Relaxed crystal structures

Pd4AuIn (C2/m), relaxed in r2SCAN:
{"group": "C2/m", "cell": {"a": 8.897, "b": 3.942, "c": 5.772, "beta": 108.14}, "sites": [["Pd", "4i", 0.3328, 0, 0.1676], ["Pd", "4i", 0.3346, 0, 0.6667], ["Au", "2a", 0, 0, 0], ["In", "2c", 0, 0, 0.5]]}

NaPd6Au (Fm-3m), relaxed in r2SCAN:
{"group": "Fm-3m", "cell": {"a": 7.911}, "sites": [["Au", "4a", 0, 0, 0], ["Na", "4b", 0.5, 0.5, 0.5], ["Pd", "24d", 0, 0.25, 0.25]]}

Hf3Pd6In (P4/mmm), relaxed in r2SCAN:
{"group": "P4/mmm", "cell": {"a": 3.419, "c": 14.745}, "sites": [["In", "1a", 0, 0, 0], ["Pd", "2h", 0.5, 0.5, 0.1045], ["Hf", "2g", 0, 0, 0.2124], ["Pd", "2h", 0.5, 0.5, 0.2997], ["Pd", "2g", 0, 0, 0.4047], ["Hf", "1d", 0.5, 0.5, 0.5]]}

Hf3Pd5In (P4/nmm), relaxed in r2SCAN:
{"group": "P4/nmm", "origin": 2, "cell": {"a": 3.39, "c": 27.541}, "sites": [["Hf", "2c", 0.25, 0.25, 0.0348], ["Pd", "2c", 0.75, 0.75, 0.0927], ["In", "2c", 0.25, 0.25, 0.1502], ["Pd", "2c", 0.75, 0.75, 0.2076], ["Hf", "2c", 0.25, 0.25, 0.265], ["Pd", "2c", 0.75, 0.75, 0.3126], ["Pd", "2c", 0.25, 0.25, 0.3692], ["Hf", "2c", 0.75, 0.75, 0.4206], ["Pd", "2c", 0.25, 0.25, 0.4717]]}

Zr3Pd5In (P4/nmm), relaxed in r2SCAN:
{"group": "P4/nmm", "origin": 2, "cell": {"a": 3.436, "c": 27.325}, "sites": [["Zr", "2c", 0.25, 0.25, 0.0356], ["Pd", "2c", 0.75, 0.75, 0.0938], ["In", "2c", 0.25, 0.25, 0.1504], ["Pd", "2c", 0.75, 0.75, 0.2059], ["Zr", "2c", 0.25, 0.25, 0.2646], ["Pd", "2c", 0.75, 0.75, 0.3121], ["Pd", "2c", 0.25, 0.25, 0.3683], ["Zr", "2c", 0.75, 0.75, 0.4207], ["Pd", "2c", 0.25, 0.25, 0.472]]}

Zr3Pd6In (P4/mmm), relaxed in r2SCAN:
{"group": "P4/mmm", "cell": {"a": 3.456, "c": 14.706}, "sites": [["In", "1a", 0, 0, 0], ["Pd", "2h", 0.5, 0.5, 0.1029], ["Zr", "2g", 0, 0, 0.2119], ["Pd", "2h", 0.5, 0.5, 0.2997], ["Pd", "2g", 0, 0, 0.4038], ["Zr", "1d", 0.5, 0.5, 0.5]]}

Ti3Pd5In (P4/nmm), relaxed in r2SCAN:
{"group": "P4/nmm", "origin": 2, "cell": {"a": 3.238, "c": 27.367}, "sites": [["Ti", "2c", 0.25, 0.25, 0.0307], ["Pd", "2c", 0.75, 0.75, 0.0838], ["In", "2c", 0.25, 0.25, 0.148], ["Pd", "2c", 0.75, 0.75, 0.21], ["Ti", "2c", 0.25, 0.25, 0.2656], ["Pd", "2c", 0.75, 0.75, 0.3116], ["Pd", "2c", 0.25, 0.25, 0.3705], ["Ti", "2c", 0.75, 0.75, 0.4208], ["Pd", "2c", 0.25, 0.25, 0.4704]]}

Ti3Pd5In (P4/mmm), relaxed in r2SCAN:
{"group": "P4/mmm", "cell": {"a": 3.259, "c": 54.107}, "sites": [["Ti", "1a", 0, 0, 0], ["Ti", "2h", 0.5, 0.5, 0.0302], ["Pd", "2g", 0, 0, 0.0565], ["In", "2h", 0.5, 0.5, 0.0891], ["Pd", "2g", 0, 0, 0.12], ["Ti", "2h", 0.5, 0.5, 0.1482], ["Pd", "2g", 0, 0, 0.1712], ["Pd", "2h", 0.5, 0.5, 0.2006], ["Ti", "2g", 0, 0, 0.2258], ["Pd", "2h", 0.5, 0.5, 0.2511], ["Pd", "2g", 0, 0, 0.2805], ["Ti", "2h", 0.5, 0.5, 0.3037], ["Pd", "2g", 0, 0, 0.3316], ["In", "2h", 0.5, 0.5, 0.3629], ["Pd", "2g", 0, 0, 0.3942], ["Ti", "2h", 0.5, 0.5, 0.4221], ["Pd", "2g", 0, 0, 0.4453], ["Pd", "2h", 0.5, 0.5, 0.4748], ["Ti", "1b", 0, 0, 0.5]]}

Ti7Pd11In2 (P4/mmm), relaxed in r2SCAN:
{"group": "P4/mmm", "cell": {"a": 3.257, "c": 30.096}, "sites": [["Ti", "1a", 0, 0, 0], ["Ti", "2h", 0.5, 0.5, 0.0571], ["Pd", "2g", 0, 0, 0.0985], ["Pd", "2h", 0.5, 0.5, 0.1538], ["Ti", "2g", 0, 0, 0.1996], ["Pd", "2h", 0.5, 0.5, 0.2448], ["Pd", "2g", 0, 0, 0.2977], ["Ti", "2h", 0.5, 0.5, 0.3393], ["Pd", "2g", 0, 0, 0.3896], ["In", "2h", 0.5, 0.5, 0.4448], ["Pd", "1b", 0, 0, 0.5]]}

Ti7Pd11In2 (P4/mmm), relaxed in r2SCAN:
{"group": "P4/mmm", "cell": {"a": 6.511, "c": 30.102}, "sites": [["Ti", "4j", 0.2179, 0.2179, 0], ["Ti", "2g", 0, 0, 0.066], ["Ti", "2h", 0.5, 0.5, 0.0513], ["Ti", "4i", 0, 0.5, 0.055], ["Pd", "8r", 0.2612, 0.2612, 0.0975], ["Pd", "2g", 0, 0, 0.1533], ["Pd", "2h", 0.5, 0.5, 0.1553], ["Pd", "4i", 0, 0.5, 0.1531], ["Ti", "8r", 0.2504, 0.2504, 0.1996], ["Pd", "2g", 0, 0, 0.2445], ["Pd", "2h", 0.5, 0.5, 0.2454], ["Pd", "4i", 0, 0.5, 0.2444], ["Pd", "8r", 0.2494, 0.2494, 0.2976], ["Ti", "2g", 0, 0, 0.3395], ["Ti", "2h", 0.5, 0.5, 0.3392], ["Ti", "4i", 0, 0.5, 0.3393], ["Pd", "8r", 0.2501, 0.2501, 0.3895], ["In", "2g", 0, 0, 0.4448], ["In", "2h", 0.5, 0.5, 0.4448], ["In", "4i", 0, 0.5, 0.4448], ["Pd", "4k", 0.2499, 0.2499, 0.5]]}

Ti7Pd11In2 (I4/mmm), relaxed in r2SCAN:
{"group": "I4/mmm", "cell": {"a": 4.638, "c": 59.071}, "sites": [["Ti", "4c", 0, 0.5, 0], ["Pd", "4e", 0, 0, 0.0238], ["Pd", "4e", 0, 0, 0.4762], ["Ti", "8g", 0, 0.5, 0.0505], ["Pd", "4e", 0, 0, 0.0712], ["Pd", "4e", 0, 0, 0.4289], ["Pd", "8g", 0, 0.5, 0.0985], ["Ti", "4e", 0, 0, 0.1197], ["Ti", "4e", 0, 0, 0.3808], ["Pd", "8g", 0, 0.5, 0.1455], ["In", "4e", 0, 0, 0.1717], ["Ti", "4e", 0, 0, 0.3283], ["Pd", "8g", 0, 0.5, 0.1976], ["Ti", "4e", 0, 0, 0.2237], ["In", "4e", 0, 0, 0.276], ["Pd", "4d", 0, 0.5, 0.25]]}

Ti7Pd11In2 (Imm2), relaxed in r2SCAN:
{"group": "Imm2", "cell": {"a": 4.607, "b": 58.941, "c": 4.667}, "sites": [["Ti", "2a", 0, 0, 0.54], ["Ti", "2b", 0, 0.5, 0.4467], ["Pd", "4d", 0, 0.0242, 0.0475], ["Pd", "4d", 0, 0.4758, 0.9391], ["Ti", "4d", 0, 0.0502, 0.5168], ["Ti", "4d", 0, 0.4498, 0.4693], ["Pd", "4d", 0, 0.0714, 0.0239], ["Pd", "4d", 0, 0.4287, 0.9619], ["Pd", "4d", 0, 0.0983, 0.5217], ["Pd", "4d", 0, 0.4017, 0.4638], ["Ti", "4d", 0, 0.1197, 0.0095], ["Ti", "4d", 0, 0.3809, 0.9773], ["Pd", "4d", 0, 0.1455, 0.5227], ["Pd", "4d", 0, 0.3546, 0.4611], ["In", "4d", 0, 0.1716, 0.0123], ["Ti", "4d", 0, 0.3284, 0.9794], ["Pd", "4d", 0, 0.1975, 0.5068], ["Pd", "4d", 0, 0.3024, 0.4753], ["Ti", "4d", 0, 0.2236, -0.0065], ["In", "4d", 0, 0.2761, -0.0172], ["Pd", "4d", 0, 0.2501, 0.4888]]}
